Crystal record: CaPtAs2O8 (C2/m)

This crystal was built from BaPtAs2O8 (C2/m; itself a constructed crystal) by replacing Ba by Ca.

How was it computed?
Structure relaxed by r2SCAN in our DFT code. Also run on that structure: G0W0@r2SCAN (VASP). Relaxed separately: PBEsol (our DFT code).

Computing times, on virtual CPUs of a shared AMD EPYC server
Method | k-points | One run
r2SCAN (our DFT code) | 6×6×4 | 67 s on 1 CPU
PBEsol (our DFT code) | 6×6×4 | 38 s on 1 CPU
LMBJ (VASP) | 6×6×4 | not given
TPSSh (VASP) | 4×4×2 | not given
HSE06 (our DFT code) | 4×4×2 | 54 s on 1 CPU
G0W0@r2SCAN (VASP) | 4×4×2 | not given
G0W0+BSE (VASP) | 7×7×4 | not given
One run is the wall time to compute the 12-atom cell from scratch, at fixed geometry with those k-points, plus any analysis of its bands, orbitals and charges, which differs between methods. The time of a method with +BSE in its name includes its semilocal bands and screening, but not the run whose gap it borrows.

The G0W0@r2SCAN gap is rough, as its basis and k-mesh aren't fully converged. Spin-orbit coupling is left out of the properties listed below, though the crystal holds Pt.

What does the calculation predict?
Band gap (eV): r2SCAN gives 1.92, G0W0@r2SCAN gives 3.69, PBEsol gives 1.50
Formation energy (eV/atom): r2SCAN gives −1.539, PBEsol gives −1.442
Volume per atom (Å³): r2SCAN gives 12.97, PBEsol gives 12.96
Mean static permittivity: r2SCAN gives 15.7, PBEsol gives 15.1
Bulk modulus (GPa): PBEsol gives 65
Long-wavelength refractive index: r2SCAN gives 1.99, PBEsol gives 2.07

In r2SCAN the gap is indirect; the valence edge is mainly O p and Pt d; the conduction edge is mainly Pt d and O p. Excitons were added by the Bethe-Salpeter equation (G0W0+BSE, in VASP), on r2SCAN bands moved rigidly to the gap of G0W0@r2SCAN. In tests, such excitons' binding energies lay 10 to 90% above those of published calculations. The ions are held still. In a polar crystal their screening weakens the real binding, at times severalfold if it is well under 1 eV. In G0W0+BSE, the lowest direct exciton's binding energy is 1.69 eV. The binding energy counts from the smallest direct gap, and that exciton is dark or weak.

What is known of its stability?
At 0 K, r2SCAN finds no imaginary vibration at the zone centre.

Where are the atoms?
data_CaPtAs2O8
_symmetry_space_group_name_H-M 'C2/m'
_symmetry_Int_Tables_number 12
_cell_length_a 8.006
_cell_length_b 5.459
_cell_length_c 7.126
_cell_angle_alpha 90
_cell_angle_beta 91.73
_cell_angle_gamma 90
loop_
_atom_site_label
_atom_site_fract_x
_atom_site_fract_y
_atom_site_fract_z
O1 0.2483 0 0.5134
O2 0.7162 0 0.0735
O3 0.0096 0.2435 0.2883
As1 0.6367 0 0.2837
Ca1 0 0 0
Pt1 0 0 0.5

Ca has 6 O at 2.35 to 2.45 Å; As has 4 O at 1.65 to 1.73 Å; Pt has 6 O at 1.99 to 2.01 Å.